Relaxed structures from a DFT study of an adatom of Na on free-standing monolayer 1T-HfS2

They can include metastable forms and reference structures, such as a clean host or a free molecule. Learned potentials proposed many of the starting structures, and made any amorphous part.

A slab (Hf36NaS72, net moment 1 μB), relaxed in HSE06:
109
Lattice="21.8967 0 0 -10.9484 18.9631 0 0 0 19" pbc="T T F"
S 1.846 1.071 7.185
S 5.483 1.063 7.231
S 9.125 1.061 7.245
S 12.764 1.064 7.242
S 16.401 1.072 7.197
S 20.065 1.054 7.152
S 0.022 4.223 7.187
S 3.667 4.221 7.214
S 7.304 4.217 7.247
S 10.946 4.215 7.248
S 14.577 4.223 7.239
S 18.219 4.219 7.182
S -1.828 7.375 7.208
S 1.834 7.375 7.216
S 5.482 7.371 7.232
S 9.124 7.37 7.245
S 12.767 7.37 7.242
S 16.408 7.374 7.228
S -3.655 10.536 7.217
S 0 10.536 7.208
S 3.654 10.533 7.217
S 7.302 10.529 7.22
S 10.946 10.528 7.229
S 14.592 10.531 7.219
S -5.476 13.696 7.216
S -1.827 13.7 7.221
S 1.824 13.699 7.217
S 5.475 13.689 7.213
S 9.124 13.676 7.206
S 12.769 13.686 7.213
S 7.3 16.837 7.183
S 10.941 16.835 7.166
S -7.296 16.859 7.21
S -3.648 16.863 7.222
S -0.003 16.865 7.232
S 3.646 16.861 7.21
Hf -1.825 3.188 8.543
Hf -10.925 18.949 8.535
Hf 7.274 18.95 8.547
Hf 1.86 3.181 8.627
Hf 16.388 3.182 8.641
Hf -3.655 6.333 8.644
Hf 0.003 6.336 8.637
Hf -1.827 9.487 8.643
Hf 1.825 9.486 8.645
Hf -7.296 12.64 8.649
Hf -0.003 12.643 8.648
Hf 3.645 12.64 8.645
Hf -9.117 15.793 8.632
Hf -5.472 15.8 8.649
Hf 5.465 15.793 8.638
Hf 9.124 15.76 8.614
Hf -7.286 18.96 8.643
Hf 7.302 0 8.67
Hf 10.943 0 8.676
Hf 14.583 0 8.656
Hf 5.488 3.162 8.676
Hf 9.124 3.163 8.687
Hf 12.76 3.162 8.69
Hf 3.657 6.332 8.664
Hf 7.302 6.323 8.679
Hf 10.946 6.324 8.687
Hf 14.59 6.333 8.68
Hf -5.476 9.486 8.655
Hf 5.475 9.481 8.658
Hf 9.125 9.479 8.669
Hf 12.772 9.481 8.667
Hf -3.65 12.644 8.651
Hf 7.293 12.631 8.653
Hf 10.955 12.629 8.655
Hf -1.827 15.803 8.661
Hf 1.821 15.803 8.653
S -0.016 2.095 10.048
S 18.267 2.097 10.049
S -1.822 5.239 10.05
S -9.152 17.923 10.045
S 9.127 17.923 10.037
S 3.634 2.103 10.084
S 7.294 2.102 10.121
S 10.949 2.101 10.12
S 14.615 2.104 10.108
S 1.815 5.26 10.079
S 5.468 5.268 10.106
S 9.121 5.269 10.121
S 12.778 5.269 10.118
S 16.434 5.261 10.094
S -3.645 8.422 10.09
S -0.002 8.423 10.077
S 3.644 8.432 10.097
S 7.295 8.434 10.103
S 10.95 8.435 10.115
S 14.604 8.435 10.104
S -5.473 11.592 10.086
S -1.825 11.587 10.083
S 1.825 11.59 10.081
S 5.471 11.594 10.087
S 9.123 11.597 10.091
S 12.776 11.597 10.095
S -3.654 14.748 10.088
S 0.003 14.748 10.094
S -7.308 14.757 10.086
S 3.657 14.752 10.081
S 7.306 14.761 10.078
S 10.944 14.761 10.07
S -5.487 17.908 10.092
S -1.826 17.905 10.105
S 1.834 17.907 10.099
S 5.504 17.921 10.056
Na 20.081 1.039 11.848

A slab (Hf36NaS72, net moment 1 μB), relaxed in HSE06:
109
Lattice="21.8967 0 0 -10.9484 18.9631 0 0 0 19" pbc="T T F"
S 1.867 1.076 7.123
S 20.029 1.075 7.124
S 10.947 16.814 7.111
S 5.499 1.071 7.207
S 9.131 1.064 7.244
S 12.767 1.064 7.245
S 16.398 1.07 7.208
S 0 4.22 7.188
S 3.676 4.228 7.197
S 14.585 4.222 7.25
S 18.22 4.227 7.196
S -1.833 7.377 7.217
S 1.833 7.378 7.218
S 5.487 7.375 7.244
S 16.409 7.374 7.24
S -3.656 10.533 7.23
S 0.001 10.536 7.22
S 3.656 10.533 7.234
S 7.305 10.526 7.238
S 10.948 10.522 7.249
S 14.591 10.526 7.234
S -5.476 13.689 7.217
S -1.825 13.697 7.226
S 1.826 13.697 7.228
S 5.476 13.689 7.222
S 9.126 13.665 7.208
S 12.769 13.665 7.205
S -7.297 16.858 7.189
S -3.644 16.863 7.214
S 0.001 16.865 7.235
S 3.644 16.863 7.217
S 7.296 16.858 7.192
S 7.312 4.223 7.251
S 10.948 4.219 7.257
S 9.128 7.372 7.262
S 12.768 7.372 7.26
Hf 0 0.001 8.402
Hf 3.682 0.011 8.593
Hf 18.214 0.011 8.595
Hf 1.849 3.183 8.589
Hf 20.048 3.183 8.589
Hf 0 6.329 8.633
Hf -5.467 15.799 8.635
Hf 5.466 15.8 8.639
Hf 9.116 15.771 8.589
Hf 12.779 15.771 8.587
Hf 7.311 0.001 8.663
Hf 10.948 0.001 8.678
Hf 14.585 0.002 8.665
Hf 5.49 3.169 8.666
Hf 9.128 3.162 8.693
Hf 12.769 3.162 8.693
Hf 16.407 3.17 8.665
Hf -3.656 6.329 8.658
Hf 3.655 6.329 8.661
Hf 7.303 6.322 8.692
Hf 10.948 6.319 8.703
Hf 14.594 6.323 8.689
Hf -5.474 9.48 8.671
Hf -1.825 9.484 8.655
Hf 1.825 9.484 8.657
Hf 5.474 9.48 8.676
Hf 9.123 9.475 8.692
Hf 12.774 9.475 8.689
Hf -7.291 12.632 8.658
Hf -3.646 12.641 8.655
Hf 0 12.643 8.659
Hf 3.646 12.642 8.66
Hf 7.291 12.632 8.663
Hf 10.948 12.623 8.666
Hf -1.823 15.803 8.659
Hf 1.823 15.803 8.661
S -0.001 2.058 10.006
S -9.166 17.933 9.998
S 9.166 17.933 10
S 3.624 2.093 10.054
S 7.287 2.1 10.116
S 10.948 2.099 10.123
S 14.61 2.101 10.117
S 18.272 2.094 10.055
S -1.817 5.244 10.064
S 1.815 5.244 10.065
S 5.463 5.262 10.109
S 9.119 5.265 10.132
S 12.778 5.265 10.131
S 16.434 5.262 10.107
S -3.643 8.424 10.103
S -0.001 8.416 10.084
S 3.642 8.424 10.107
S 7.293 8.431 10.122
S 10.949 8.433 10.136
S 14.605 8.432 10.119
S -5.473 11.596 10.097
S -1.826 11.588 10.092
S 1.825 11.588 10.094
S 5.473 11.596 10.102
S 9.124 11.601 10.108
S 12.775 11.601 10.106
S -0.001 14.749 10.1
S -7.318 14.768 10.07
S -3.66 14.753 10.084
S 3.66 14.754 10.088
S 7.319 14.768 10.074
S 10.949 14.777 10.053
S -5.499 17.914 10.068
S -1.831 17.905 10.104
S 1.83 17.905 10.105
S 5.499 17.914 10.071
Na 0.003 -0.001 11.889

A slab (Hf36NaS72, charge -1), relaxed in r2SCAN+rVV10:
109
Lattice="21.7999 0 0 -10.8999 18.8793 0 0 0 19" pbc="T T F"
S 19.982 1.048 7.178
S 1.844 1.063 7.212
S 16.326 1.062 7.21
S 0.026 4.212 7.213
S 18.143 4.209 7.206
S 7.266 16.753 7.217
S 10.901 16.752 7.212
S 5.464 1.058 7.276
S 9.084 1.057 7.289
S 12.702 1.058 7.275
S 3.661 4.211 7.257
S 7.274 4.205 7.299
S 10.893 4.204 7.294
S 14.505 4.212 7.26
S 5.462 7.346 7.297
S 9.083 7.344 7.314
S 12.705 7.345 7.295
S -1.815 7.352 7.252
S 1.832 7.351 7.273
S 16.335 7.351 7.272
S -3.636 10.493 7.282
S 0.005 10.492 7.279
S 3.641 10.486 7.292
S 7.271 10.48 7.297
S 10.896 10.48 7.301
S 14.526 10.486 7.287
S -5.449 13.632 7.283
S -1.816 13.636 7.292
S 1.818 13.632 7.283
S 5.451 13.62 7.278
S 9.084 13.604 7.262
S 12.715 13.619 7.278
S -7.258 16.777 7.261
S -3.629 16.784 7.282
S -0.003 16.784 7.285
S 3.627 16.777 7.256
Hf -1.816 3.176 8.571
Hf -10.876 18.866 8.573
Hf 7.241 18.865 8.575
Hf 3.645 -0.001 8.69
Hf 7.27 0 8.725
Hf 10.895 0 8.724
Hf 5.463 3.149 8.727
Hf 9.083 3.149 8.741
Hf 12.704 3.148 8.726
Hf 1.854 3.169 8.659
Hf 16.313 3.168 8.655
Hf -3.637 6.306 8.684
Hf 0.005 6.306 8.686
Hf 3.641 6.304 8.725
Hf 14.526 6.304 8.724
Hf -5.451 9.444 8.721
Hf -1.816 9.443 8.712
Hf 1.819 9.444 8.723
Hf 5.451 9.439 8.743
Hf 12.715 9.439 8.741
Hf -7.264 12.585 8.725
Hf -3.632 12.587 8.728
Hf 0 12.587 8.728
Hf 3.632 12.584 8.726
Hf 7.261 12.575 8.73
Hf 10.905 12.574 8.731
Hf -9.077 15.724 8.691
Hf -5.447 15.732 8.717
Hf -1.817 15.733 8.73
Hf 1.814 15.732 8.717
Hf 5.442 15.723 8.692
Hf 9.082 15.69 8.662
Hf 3.619 18.877 8.689
Hf 7.269 6.295 8.751
Hf 10.897 6.295 8.75
Hf 9.083 9.437 8.753
S -0.012 2.092 10.079
S 3.612 2.096 10.135
S 14.555 2.097 10.137
S 18.178 2.093 10.074
S -1.817 5.209 10.095
S 1.803 5.229 10.136
S 16.363 5.228 10.133
S 7.275 14.704 10.143
S 10.892 14.703 10.137
S -9.115 17.849 10.099
S 9.084 17.845 10.079
S 5.482 17.85 10.1
S 7.26 2.094 10.179
S 10.907 2.093 10.174
S 5.44 5.24 10.173
S 9.083 5.241 10.193
S 12.727 5.239 10.172
S -3.63 8.375 10.152
S -0.004 8.375 10.15
S 3.625 8.387 10.177
S 7.263 8.393 10.192
S 10.904 8.393 10.195
S 14.542 8.388 10.172
S -5.449 11.536 10.165
S -1.817 11.531 10.167
S 1.817 11.537 10.167
S 5.448 11.546 10.179
S 9.083 11.548 10.177
S 12.718 11.545 10.178
S -7.278 14.696 10.158
S -3.638 14.686 10.166
S 0.005 14.687 10.17
S 3.645 14.695 10.155
S -5.466 17.836 10.157
S -1.816 17.831 10.167
S 1.832 17.836 10.156
Na 19.977 1.053 11.822

A slab (Hf36NaS72, charge -2, net moment 1 μB), relaxed in r2SCAN+rVV10:
109
Lattice="21.7999 0 0 -10.8999 18.8793 0 0 0 19" pbc="T T F"
S 19.986 1.047 7.206
S 1.839 1.062 7.239
S 16.332 1.059 7.231
S 0.025 4.206 7.236
S 18.149 4.204 7.233
S 7.27 16.756 7.231
S 10.9 16.758 7.237
S 5.459 1.055 7.283
S 9.083 1.053 7.289
S 12.709 1.053 7.274
S 3.658 4.207 7.271
S 7.272 4.199 7.295
S 10.896 4.199 7.29
S 14.515 4.205 7.264
S -1.813 7.344 7.267
S 1.829 7.344 7.279
S 5.458 7.343 7.294
S 9.084 7.341 7.298
S 12.712 7.342 7.288
S 16.343 7.345 7.274
S -3.633 10.489 7.281
S 0.005 10.488 7.282
S 3.64 10.484 7.288
S 7.27 10.481 7.291
S 10.899 10.482 7.289
S 14.531 10.486 7.284
S -5.449 13.634 7.284
S -1.815 13.635 7.286
S 1.819 13.632 7.282
S 5.453 13.623 7.275
S 9.085 13.61 7.266
S 12.716 13.625 7.278
S -7.262 16.78 7.274
S -3.631 16.783 7.286
S -0.001 16.782 7.283
S 3.631 16.777 7.264
Hf -1.813 3.172 8.607
Hf -10.875 18.865 8.61
Hf 7.244 18.862 8.605
Hf 3.644 -0.001 8.713
Hf 7.27 -0.001 8.73
Hf 10.899 -0.001 8.726
Hf 5.463 3.147 8.737
Hf 9.086 3.147 8.737
Hf 12.708 3.146 8.728
Hf 1.855 3.169 8.683
Hf 16.317 3.163 8.677
Hf -3.635 6.301 8.705
Hf 0.006 6.303 8.708
Hf 3.643 6.302 8.734
Hf 7.271 6.293 8.743
Hf 10.9 6.293 8.739
Hf 14.53 6.3 8.727
Hf -5.45 9.44 8.722
Hf -1.815 9.44 8.719
Hf 1.821 9.441 8.727
Hf 5.454 9.439 8.738
Hf 9.085 9.437 8.74
Hf 12.717 9.438 8.732
Hf -7.264 12.584 8.727
Hf -3.632 12.586 8.728
Hf 0.003 12.585 8.728
Hf 3.635 12.584 8.725
Hf 7.263 12.576 8.729
Hf 10.906 12.575 8.731
Hf -9.078 15.724 8.709
Hf -5.448 15.733 8.723
Hf -1.815 15.732 8.729
Hf 1.817 15.731 8.72
Hf 5.444 15.724 8.704
Hf 9.083 15.69 8.682
Hf 3.623 18.877 8.702
S 0 2.097 10.113
S 18.17 2.093 10.109
S -1.816 5.212 10.129
S 16.359 5.231 10.15
S -9.11 17.845 10.134
S 5.477 17.844 10.126
S 9.082 17.832 10.111
S 3.621 2.097 10.158
S 7.267 2.093 10.182
S 10.906 2.093 10.177
S 14.549 2.096 10.151
S 1.811 5.233 10.157
S 5.448 5.242 10.183
S 9.087 5.242 10.186
S 12.724 5.24 10.175
S -3.629 8.38 10.162
S -0.002 8.38 10.165
S 3.63 8.391 10.181
S 7.267 8.393 10.186
S 10.905 8.391 10.183
S 14.54 8.389 10.173
S -5.448 11.536 10.17
S -1.815 11.532 10.169
S 1.818 11.537 10.173
S 5.45 11.542 10.179
S 9.085 11.543 10.178
S 12.72 11.54 10.176
S -7.273 14.69 10.167
S -3.634 14.684 10.171
S 0.006 14.685 10.17
S 3.643 14.691 10.163
S 7.273 14.695 10.154
S 10.893 14.695 10.155
S -5.459 17.831 10.17
S -1.814 17.829 10.174
S 1.829 17.832 10.163
Na 19.978 1.049 11.794

A slab (Hf36NaS72, charge +1), relaxed in rev-vdW-DF2:
109
Lattice="21.7761 0 0 -10.888 18.8586 0 0 0 19" pbc="T T F"
S 19.96 1.049 7.077
S 1.836 1.069 7.121
S 16.308 1.073 7.127
S 0.027 4.201 7.125
S 18.113 4.202 7.133
S 7.266 16.733 7.123
S 10.88 16.731 7.126
S -7.26 16.761 7.148
S 3.628 16.764 7.144
S 5.452 1.063 7.166
S 9.073 1.065 7.178
S 12.693 1.067 7.171
S 3.652 4.205 7.174
S 7.266 4.203 7.205
S 10.884 4.205 7.212
S 14.494 4.207 7.189
S -1.819 7.334 7.154
S 1.83 7.335 7.169
S 5.457 7.334 7.206
S 9.076 7.335 7.229
S 12.692 7.335 7.22
S 16.312 7.335 7.184
S -3.64 10.472 7.164
S 0.003 10.473 7.157
S 3.643 10.468 7.178
S 7.268 10.466 7.209
S 10.883 10.465 7.217
S 14.502 10.467 7.194
S -5.453 13.613 7.161
S -1.818 13.618 7.151
S 1.819 13.615 7.152
S 5.454 13.603 7.168
S 9.075 13.592 7.182
S 12.694 13.602 7.177
S -3.63 16.769 7.154
S -0.002 16.771 7.152
Hf -1.815 3.172 8.483
Hf -10.864 18.845 8.479
Hf 7.233 18.844 8.48
Hf 7.263 -0.001 8.611
Hf 10.882 -0.001 8.612
Hf 5.459 3.145 8.641
Hf 1.85 3.164 8.585
Hf 16.296 3.164 8.598
Hf -3.634 6.303 8.607
Hf 0.004 6.303 8.597
Hf 3.638 6.299 8.642
Hf -5.446 9.435 8.629
Hf -1.815 9.437 8.601
Hf 1.815 9.434 8.614
Hf -7.255 12.569 8.625
Hf -3.629 12.574 8.605
Hf -0.003 12.573 8.598
Hf 3.624 12.568 8.611
Hf 7.251 12.558 8.646
Hf -9.061 15.704 8.599
Hf -5.439 15.712 8.595
Hf -1.816 15.714 8.597
Hf 1.807 15.712 8.59
Hf 5.43 15.703 8.591
Hf 9.072 15.675 8.59
Hf -7.243 18.854 8.592
Hf 3.611 18.854 8.594
Hf 9.073 3.145 8.653
Hf 12.686 3.145 8.651
Hf 7.261 6.288 8.673
Hf 10.884 6.288 8.683
Hf 14.507 6.299 8.66
Hf 5.445 9.428 8.652
Hf 9.073 9.425 8.68
Hf 12.7 9.428 8.668
Hf 10.894 12.558 8.653
S -0.02 2.082 10.001
S 18.171 2.079 10.007
S -1.812 5.203 10.02
S 0.001 14.67 10.046
S 3.629 14.678 10.049
S -9.103 17.83 10.014
S 5.471 17.826 10.012
S 9.072 17.838 10.003
S 3.611 2.086 10.055
S 7.253 2.08 10.087
S 10.888 2.079 10.091
S 14.534 2.082 10.064
S 1.799 5.227 10.057
S 5.432 5.232 10.1
S 9.069 5.229 10.12
S 12.71 5.23 10.113
S 16.35 5.225 10.071
S -3.619 8.376 10.064
S -0.006 8.376 10.056
S 3.614 8.385 10.088
S 7.248 8.385 10.119
S 10.892 8.385 10.128
S 14.531 8.386 10.104
S -5.436 11.532 10.071
S -1.813 11.525 10.052
S 1.808 11.53 10.059
S 5.431 11.535 10.088
S 9.07 11.538 10.108
S 12.712 11.537 10.101
S -7.26 14.681 10.058
S -3.63 14.671 10.05
S 7.257 14.689 10.059
S 10.885 14.691 10.063
S -5.454 17.809 10.051
S -1.816 17.803 10.058
S 1.822 17.805 10.051
Na 19.974 1.05 11.923

A slab (Hf36NaS72, net moment 1 μB), relaxed in rev-vdW-DF2:
109
Lattice="21.7761 0 0 -10.888 18.8586 0 0 0 19" pbc="T T F"
S 19.962 1.048 7.123
S 1.839 1.066 7.169
S 5.453 1.062 7.22
S 9.075 1.059 7.229
S 12.692 1.059 7.223
S 16.302 1.064 7.165
S 0.028 4.204 7.169
S 3.654 4.205 7.215
S 7.262 4.198 7.244
S 10.883 4.199 7.243
S 14.488 4.208 7.216
S 18.119 4.207 7.164
S -1.818 7.334 7.201
S 1.829 7.334 7.218
S 5.452 7.33 7.24
S 12.693 7.334 7.245
S 16.316 7.337 7.223
S -3.637 10.476 7.213
S 0.004 10.478 7.209
S 3.637 10.473 7.222
S 7.265 10.473 7.238
S 10.884 10.469 7.243
S 14.507 10.469 7.227
S -5.447 13.614 7.209
S -1.814 13.621 7.215
S 1.816 13.618 7.213
S 5.451 13.608 7.22
S 9.072 13.59 7.216
S 12.695 13.606 7.219
S 7.259 16.731 7.166
S 10.886 16.733 7.164
S -7.261 16.763 7.198
S -3.625 16.769 7.209
S -0.002 16.77 7.216
S 3.627 16.764 7.201
S 9.075 7.333 7.255
Hf -1.816 3.172 8.529
Hf -10.864 18.843 8.53
Hf 7.233 18.845 8.523
Hf 1.852 3.165 8.628
Hf 16.295 3.165 8.621
Hf 0.003 6.303 8.648
Hf -9.063 15.704 8.65
Hf -5.439 15.713 8.647
Hf 9.073 15.673 8.624
Hf -7.243 18.854 8.648
Hf 7.262 -0.001 8.668
Hf 10.882 -0.001 8.674
Hf 5.458 3.145 8.691
Hf 9.073 3.146 8.695
Hf 12.688 3.144 8.691
Hf -3.635 6.302 8.653
Hf 3.637 6.298 8.69
Hf 7.262 6.289 8.704
Hf 10.885 6.288 8.709
Hf 14.508 6.299 8.691
Hf -5.446 9.435 8.673
Hf -1.815 9.435 8.652
Hf 1.816 9.434 8.664
Hf 5.446 9.428 8.684
Hf 9.073 9.426 8.704
Hf 12.7 9.428 8.696
Hf -7.256 12.569 8.667
Hf -3.628 12.573 8.663
Hf -0.001 12.573 8.664
Hf 3.626 12.569 8.666
Hf 7.251 12.56 8.691
Hf 10.894 12.558 8.688
Hf -1.815 15.714 8.665
Hf 1.809 15.713 8.657
Hf 5.432 15.705 8.651
Hf 3.612 18.855 8.653
S 18.159 2.086 10.044
S 9.071 17.829 10.046
S -0.017 2.086 10.05
S 3.61 2.089 10.109
S 7.255 2.085 10.141
S 10.89 2.087 10.141
S 14.539 2.093 10.11
S -1.814 5.201 10.068
S 1.8 5.225 10.109
S 5.438 5.236 10.144
S 12.71 5.235 10.146
S 16.344 5.222 10.108
S -3.622 8.375 10.116
S -0.005 8.375 10.11
S 3.621 8.387 10.136
S 14.526 8.384 10.141
S -5.441 11.53 10.119
S -1.815 11.521 10.113
S 1.813 11.525 10.117
S 5.435 11.529 10.135
S 9.073 11.532 10.143
S 12.71 11.534 10.138
S -7.261 14.678 10.111
S -3.636 14.671 10.112
S 0.002 14.669 10.117
S 3.634 14.675 10.113
S 7.265 14.688 10.11
S 10.881 14.687 10.107
S -9.104 17.83 10.067
S -5.454 17.808 10.109
S -1.818 17.807 10.121
S 1.824 17.81 10.116
S 5.48 17.832 10.067
S 9.071 5.235 10.156
S 7.251 8.386 10.151
S 10.89 8.386 10.158
Na 19.957 1.047 11.877
